Relaxed crystal structures

AgCuFe2Te4 (I-4), relaxed in r2SCAN+rVV10:
{"group": "I-4", "cell": {"a": 6.089, "c": 11.805}, "sites": [["Ag", "2a", 0, 0, 0], ["Fe", "2b", 0, 0, 0.5], ["Cu", "2c", 0, 0.5, 0.25], ["Fe", "2d", 0, 0.5, 0.75], ["Te", "8g", 0.2636, 0.2642, 0.1318]]}

Cu2FeAlTe4 (P-4m2), relaxed in r2SCAN+rVV10:
{"group": "P-4m2", "cell": {"a": 4.218, "c": 11.906}, "sites": [["Fe", "1a", 0, 0, 0], ["Al", "1d", 0, 0, 0.5], ["Cu", "2f", 0.5, 0.5, 0.2457], ["Te", "2g", 0, 0.5, 0.1247], ["Te", "2g", 0, 0.5, 0.6335]]}

Ba3Mn2Cu4As2Te4 (I4/mmm), relaxed in r2SCAN+rVV10:
{"group": "I4/mmm", "cell": {"a": 4.216, "c": 41.532}, "sites": [["Ba", "2a", 0, 0, 0], ["Ba", "4e", 0, 0, 0.3298], ["Mn", "4d", 0, 0.5, 0.25], ["Cu", "8g", 0, 0.5, 0.0853], ["As", "4e", 0, 0, 0.2153], ["Te", "4e", 0, 0, 0.4531], ["Te", "4e", 0, 0, 0.1237]]}

Cu3FeIn2Te6 (P-4m2), relaxed in r2SCAN+rVV10:
{"group": "P-4m2", "cell": {"a": 4.335, "c": 18.208}, "sites": [["Fe", "1a", 0, 0, 0], ["In", "2e", 0, 0, 0.3271], ["Cu", "2f", 0.5, 0.5, 0.1549], ["Cu", "1c", 0.5, 0.5, 0.5], ["Te", "2g", 0, 0.5, 0.0784], ["Te", "2g", 0, 0.5, 0.7705], ["Te", "2g", 0, 0.5, 0.4248]]}

AgCuFeAlTe4 (Pmm2), relaxed in r2SCAN+rVV10:
{"group": "Pmm2", "cell": {"a": 4.261, "b": 4.238, "c": 12.416}, "sites": [["Fe", "1a", 0, 0, 0], ["Te", "1b", 0, 0.5, 0.1195], ["Cu", "1d", 0.5, 0.5, 0.2338], ["Te", "1c", 0.5, 0, 0.3488], ["Al", "1a", 0, 0, 0.4761], ["Te", "1b", 0, 0.5, 0.6018], ["Ag", "1d", 0.5, 0.5, 0.744], ["Te", "1c", 0.5, 0, 0.8851]]}

Cu2FeGaTe4 (P-4m2), relaxed in r2SCAN+rVV10:
{"group": "P-4m2", "cell": {"a": 4.223, "c": 11.838}, "sites": [["Fe", "1a", 0, 0, 0], ["Ga", "1d", 0, 0, 0.5], ["Cu", "2f", 0.5, 0.5, 0.2467], ["Te", "2g", 0, 0.5, 0.1251], ["Te", "2g", 0, 0.5, 0.6348]]}

Cu2ZnFe2Al2Te8 (Cmm2), relaxed in r2SCAN+rVV10:
{"group": "Cmm2", "cell": {"a": 8.375, "b": 8.402, "c": 11.932}, "sites": [["Fe", "4c", 0.25, 0.25, 0], ["Te", "4d", 0.2496, 0, 0.125], ["Cu", "2a", 0, 0, 0.2481], ["Cu", "2b", 0, 0.5, 0.2469], ["Te", "4e", 0, 0.2501, 0.3681], ["Al", "4c", 0.25, 0.25, 0.503], ["Te", "4d", 0.2681, 0, 0.636], ["Zn", "2a", 0, 0, 0.7539], ["Te", "4e", 0, 0.2619, 0.8756]]}

Cu2ZnFeAl3Te8 (P-421m), relaxed in r2SCAN+rVV10:
{"group": "P-42_1m", "cell": {"a": 5.95, "c": 23.981}, "sites": [["Fe", "2a", 0, 0, 0], ["Te", "4e", 0.2615, 0.7615, 0.0615], ["Zn", "2c", 0, 0.5, 0.1227], ["Te", "4e", 0.2317, 0.7317, 0.82], ["Al", "4d", 0, 0, 0.2464], ["Te", "4e", 0.2498, 0.7498, 0.3129], ["Cu", "2c", 0, 0.5, 0.3733], ["Cu", "2c", 0, 0.5, 0.6269], ["Te", "4e", 0.2498, 0.7498, 0.5664], ["Al", "2b", 0, 0, 0.5]]}

Cu4Mg3Fe2Al8Te20 (I-42m), relaxed in r2SCAN:
{"group": "I-42m", "cell": {"a": 5.994, "c": 61.921}, "sites": [["Mg", "2a", 0, 0, 0], ["Te", "8i", 0.2693, 0.2693, 0.0258], ["Al", "8h", 0, 0.5, 0.0513], ["Te", "8i", 0.2499, 0.2499, 0.923], ["Cu", "4e", 0, 0, 0.1003], ["Cu", "4e", 0, 0, 0.3996], ["Te", "8i", 0.2496, 0.2496, 0.1237], ["Al", "8h", 0, 0.5, 0.1495], ["Te", "8i", 0.2702, 0.2702, 0.8251], ["Mg", "4e", 0, 0, 0.2005], ["Te", "8i", 0.2704, 0.2704, 0.2263], ["Fe", "4d", 0, 0.5, 0.25]]}

Cu2ZnFeAl3Te8 (Cmm2), relaxed in r2SCAN+rVV10:
{"group": "Cmm2", "cell": {"a": 8.401, "b": 8.418, "c": 24.006}, "sites": [["Fe", "4c", 0.25, 0.25, 0], ["Te", "4d", 0.249, 0, 0.0621], ["Cu", "2a", 0, 0, 0.1231], ["Cu", "2b", 0, 0.5, 0.1218], ["Te", "4e", 0, 0.2509, 0.1824], ["Al", "4c", 0.25, 0.25, 0.249], ["Te", "4d", 0.2657, 0, 0.3152], ["Zn", "2a", 0, 0, 0.3749], ["Te", "4e", 0, 0.266, 0.4336], ["Al", "4c", 0.25, 0.25, 0.5001], ["Te", "4d", 0.2504, 0, 0.5664], ["Cu", "2a", 0, 0, 0.6268], ["Cu", "2b", 0, 0.5, 0.6272], ["Te", "4e", 0, 0.2497, 0.6871], ["Al", "4c", 0.25, 0.25, 0.7538], ["Te", "4d", 0.2682, 0, 0.8199], ["Zn", "2a", 0, 0, 0.8777], ["Te", "4e", 0, 0.2613, 0.9386]]}

Cu2FeAlTe4 (P-4m2), relaxed in HSE06:
{"group": "P-4m2", "cell": {"a": 4.253, "c": 12.072}, "sites": [["Fe", "1a", 0, 0, 0], ["Al", "1d", 0, 0, 0.5], ["Cu", "2f", 0.5, 0.5, 0.248], ["Te", "2g", 0, 0.5, 0.1248], ["Te", "2g", 0, 0.5, 0.6302]]}
